Relaxed surfaces of BaW2O6 (C2/m)

Miller indices refer to the conventional cell with roughly a = 5.3 Å, b = 9.7 Å, c = 5.8 Å, beta = 91.7°. A slab's termination, or an adsorbate's site, needn't be the most stable one. Unless it was free, the lattice is the bulk crystal's, which may come from another functional.

A (111) slab with H added as an adsorbate (3 Ba, 1 H, 18 O and 6 W atoms, net moment 5 μB), relaxed in r2SCAN+U with the first 9 atoms held:
28
Lattice="5.4845 0 0 2.5313 7.4155 0 0 0 24.909" pbc="T T F"
O 0.129 0.02 6.506
O 6.891 4.808 6.802
O 4.108 4.269 7.322
W 2.983 5.932 7.346
Ba 3.37 1.586 7.825
O 4.763 6.544 8.141
W 5.742 4.872 8.274
O 1.15 2.929 8.798
O 7.453 5.92 8.94
O 4.401 1.847 10.148
O 5.298 4.579 10.08
W 6.209 2.783 10.609
O 1.804 1.146 10.907
Ba 3.359 6.038 11.228
O 2.324 3.523 11.514
W 3.423 1.887 11.798
O 4.382 0.118 12.31
O 5.203 2.865 12.253
O 2.978 1.732 13.622
O 4.668 6.28 13.62
W 6.42 7.275 14.125
O 7.319 5.442 14.428
Ba 6.182 3.077 14.587
W 3.551 6.021 15.111
O 5.488 0.319 15.245
O 4.006 4.476 15.842
O 5.23 7.064 15.876
H 2.711 0.248 16.622

A (111) slab with H added as an adsorbate (3 Ba, 1 H, 18 O and 6 W atoms, net moment 5 μB), relaxed in r2SCAN+U with the first 9 atoms held:
28
Lattice="5.4845 0 0 2.5313 7.4155 0 0 0 24.909" pbc="T T F"
O 0.129 0.02 6.506
O 6.891 4.808 6.802
O 4.108 4.269 7.322
W 2.983 5.932 7.346
Ba 3.37 1.586 7.825
O 4.763 6.544 8.141
W 5.742 4.872 8.274
O 1.15 2.929 8.798
O 7.453 5.92 8.94
O 4.42 1.836 10.146
O 5.3 4.581 10.084
W 6.225 2.789 10.612
O 1.818 1.144 10.901
Ba 3.338 6.058 11.229
O 2.335 3.524 11.533
W 3.44 1.87 11.791
O 5.225 2.841 12.249
O 4.308 0.093 12.356
O 2.998 1.79 13.618
O 4.719 6.195 13.556
W 6.38 7.297 14.212
Ba 6.403 3.15 14.5
O 7.295 5.6 14.49
O 5.528 0.574 15.024
W 3.632 6.339 15.072
O 5.338 7.376 15.718
O 3.844 4.691 16.169
H 4.333 4.839 16.984

A (111) slab with H added as an adsorbate (3 Ba, 1 H, 18 O and 6 W atoms, net moment 7 μB), relaxed in r2SCAN+U with the first 9 atoms held:
28
Lattice="5.4845 0 0 2.5313 7.4155 0 0 0 24.909" pbc="T T F"
O 0.129 0.02 6.506
O 6.891 4.808 6.802
O 4.108 4.269 7.322
W 2.983 5.932 7.346
Ba 3.37 1.586 7.825
O 4.763 6.544 8.141
W 5.742 4.872 8.274
O 1.15 2.929 8.798
O 7.453 5.92 8.94
O 4.433 1.78 10.13
O 5.297 4.587 10.079
W 6.214 2.747 10.61
O 1.695 1.11 10.974
Ba 3.314 6.024 11.193
O 2.31 3.469 11.608
W 3.462 1.881 11.772
O 5.203 2.9 12.262
O 4.326 0.172 12.507
O 4.687 6.168 13.499
O 2.98 1.726 13.964
O 1.893 5.435 14.226
W 6.416 7.097 14.244
H 3.422 2.379 14.527
Ba 6.227 3.121 14.512
W 3.679 5.989 15.079
O 5.523 0.197 15.245
O 3.918 4.326 15.666
O 5.281 6.968 15.747

A (111) slab with H added as an adsorbate (3 Ba, 1 H, 18 O and 6 W atoms, net moment 5 μB), relaxed in r2SCAN+U with the first 9 atoms held:
28
Lattice="5.4845 0 0 2.5313 7.4155 0 0 0 24.909" pbc="T T F"
O 0.129 0.02 6.506
O 6.891 4.808 6.802
O 4.108 4.269 7.322
W 2.983 5.932 7.346
Ba 3.37 1.586 7.825
O 4.763 6.544 8.141
W 5.742 4.872 8.274
O 1.15 2.929 8.798
O 7.453 5.92 8.94
O 4.448 1.715 10.12
O 5.268 4.555 10.068
W 6.16 2.708 10.582
O 1.665 1.108 11.076
Ba 3.267 6.016 11.18
O 2.286 3.492 11.555
W 3.423 1.917 11.825
O 5.104 2.926 12.277
O 4.24 0.164 12.452
O 4.663 6.19 13.471
O 2.969 1.735 14.055
O 1.872 5.469 14.16
W 6.396 7.136 14.234
Ba 6.23 3.161 14.471
H 3.415 2.402 14.601
W 3.646 5.981 15.027
O 5.517 0.213 15.205
O 3.852 4.308 15.602
O 5.288 6.886 15.728

A (111) slab with H added as an adsorbate (3 Ba, 1 H, 18 O and 6 W atoms, net moment 5 μB), relaxed in r2SCAN+U with the first 9 atoms held:
28
Lattice="5.4845 0 0 2.5313 7.4155 0 0 0 24.909" pbc="T T F"
O 0.129 0.02 6.506
O 6.891 4.808 6.802
O 4.108 4.269 7.322
W 2.983 5.932 7.346
Ba 3.37 1.586 7.825
O 4.763 6.544 8.141
W 5.742 4.872 8.274
O 1.15 2.929 8.798
O 7.453 5.92 8.94
O 4.38 1.869 10.132
O 5.294 4.575 10.081
W 6.188 2.762 10.597
O 1.793 1.129 10.876
Ba 3.331 6.019 11.258
O 2.252 3.482 11.621
W 3.417 1.832 11.807
O 5.158 2.851 12.244
O 4.41 0.142 12.314
O 4.819 6.171 13.548
O 2.917 1.645 13.61
W 6.494 7.252 14.187
Ba 6.522 3.329 14.31
O 2.179 5.648 14.253
W 3.906 6.037 15.185
O 0.146 0.331 15.493
O 5.38 7.204 15.776
O 4.253 4.477 15.887
H 5.398 0.667 16.363

A (111) slab with H added as an adsorbate (3 Ba, 1 H, 18 O and 6 W atoms, net moment 7 μB), relaxed in r2SCAN+U with the first 9 atoms held:
28
Lattice="5.4845 0 0 2.5313 7.4155 0 0 0 24.909" pbc="T T F"
O 0.129 0.02 6.506
O 6.891 4.808 6.802
O 4.108 4.269 7.322
W 2.983 5.932 7.346
Ba 3.37 1.586 7.825
O 4.763 6.544 8.141
W 5.742 4.872 8.274
O 1.15 2.929 8.798
O 7.453 5.92 8.94
O 4.384 1.924 10.114
O 5.307 4.587 10.093
W 6.211 2.794 10.61
O 1.801 1.135 10.855
Ba 3.315 6.045 11.25
O 2.273 3.488 11.627
W 3.433 1.81 11.764
O 4.259 0.052 12.205
O 5.203 2.778 12.262
O 2.947 1.667 13.607
O 4.727 6.128 13.588
W 6.394 7.243 14.163
Ba 6.538 3.271 14.346
O 2.067 5.666 14.291
W 3.796 6.112 15.228
O 5.525 0.448 15.467
O 5.271 7.3 15.763
O 4.104 4.595 16.014
H 5.101 0.626 16.317

A (111) slab with H added as an adsorbate (3 Ba, 1 H, 18 O and 6 W atoms, net moment 5 μB), relaxed in r2SCAN+U with the first 9 atoms held:
28
Lattice="5.4845 0 0 2.5313 7.4155 0 0 0 24.909" pbc="T T F"
O 0.129 0.02 6.506
O 6.891 4.808 6.802
O 4.108 4.269 7.322
W 2.983 5.932 7.346
Ba 3.37 1.586 7.825
O 4.763 6.544 8.141
W 5.742 4.872 8.274
O 1.15 2.929 8.798
O 7.453 5.92 8.94
O 5.313 4.59 10.089
O 4.464 1.824 10.152
W 6.269 2.82 10.628
O 1.861 1.17 10.876
Ba 3.346 6.127 11.189
O 2.407 3.544 11.492
W 3.48 1.874 11.773
O 4.206 0.032 12.346
O 5.283 2.815 12.261
O 4.518 6.405 13.546
O 3.036 1.815 13.628
W 6.306 7.398 14.228
O 7.29 5.631 14.577
Ba 6.266 3.044 14.665
O 5.478 0.566 14.879
W 3.548 6.117 15.122
O 4.087 4.504 15.553
O 5.172 7.315 15.665
H 3.326 6.546 16.78

A (111) slab with H added as an adsorbate (3 Ba, 1 H, 18 O and 6 W atoms, net moment 7 μB), relaxed in r2SCAN+U with the first 9 atoms held:
28
Lattice="5.4845 0 0 2.5313 7.4155 0 0 0 24.909" pbc="T T F"
O 0.129 0.02 6.506
O 6.891 4.808 6.802
O 4.108 4.269 7.322
W 2.983 5.932 7.346
Ba 3.37 1.586 7.825
O 4.763 6.544 8.141
W 5.742 4.872 8.274
O 1.15 2.929 8.798
O 7.453 5.92 8.94
O 4.412 1.846 10.141
O 5.298 4.581 10.085
W 6.218 2.79 10.612
O 1.811 1.141 10.895
Ba 3.326 6.05 11.252
O 2.323 3.52 11.547
W 3.432 1.862 11.783
O 4.281 0.08 12.335
O 5.221 2.829 12.251
O 2.999 1.784 13.614
O 4.685 6.221 13.578
W 6.379 7.292 14.201
O 7.32 5.607 14.422
Ba 6.438 3.153 14.475
O 5.516 0.59 15.019
W 3.626 6.366 15.127
O 5.354 7.384 15.72
O 3.82 4.812 16.334
H 4.385 4.968 17.099

A (111) slab with H added as an adsorbate (3 Ba, 1 H, 18 O and 6 W atoms, net moment 7 μB), relaxed in r2SCAN+U with the first 9 atoms held:
28
Lattice="5.4845 0 0 2.5313 7.4155 0 0 0 24.909" pbc="T T F"
O 0.129 0.02 6.506
O 6.891 4.808 6.802
O 4.108 4.269 7.322
W 2.983 5.932 7.346
Ba 3.37 1.586 7.825
O 4.763 6.544 8.141
W 5.742 4.872 8.274
O 1.15 2.929 8.798
O 7.453 5.92 8.94
O 4.356 1.91 10.113
O 5.295 4.58 10.088
W 6.175 2.778 10.602
O 1.776 1.128 10.865
Ba 3.363 5.991 11.324
O 2.23 3.499 11.621
W 3.387 1.862 11.756
O 4.291 0.09 12.176
O 5.165 2.814 12.253
O 2.948 1.661 13.595
O 4.93 5.957 13.743
O 2.221 5.583 13.933
W 6.494 7.252 14.048
Ba 6.518 3.359 14.35
O 5.524 0.329 15.183
W 3.654 6.091 15.165
O 5.336 7.066 15.9
O 3.555 4.675 16.174
H 2.79 0.359 16.547

A (111) slab (3 Ba, 18 O and 6 W atoms, net moment 6 μB), relaxed in r2SCAN+U with the first 9 atoms held:
27
Lattice="5.4845 0 0 2.5313 7.4155 0 0 0 24.909" pbc="T T F"
O 0.129 0.02 6.506
O 6.891 4.808 6.802
O 4.108 4.269 7.322
W 2.983 5.932 7.346
Ba 3.37 1.586 7.825
O 4.763 6.544 8.141
W 5.742 4.872 8.274
O 1.15 2.929 8.798
O 7.453 5.92 8.94
O 5.302 4.585 10.082
O 4.421 1.842 10.164
W 6.221 2.792 10.616
O 1.832 1.162 10.913
Ba 3.347 6.062 11.211
O 2.339 3.544 11.514
W 3.432 1.914 11.813
O 4.348 0.12 12.35
O 5.233 2.861 12.266
O 4.721 6.206 13.487
O 3.017 1.778 13.63
W 6.435 7.248 14.158
O 1.927 5.573 14.294
Ba 6.271 3.116 14.608
O 5.536 0.434 15.11
W 3.709 6.187 15.081
O 5.283 7.315 15.626
O 4.043 4.682 15.916
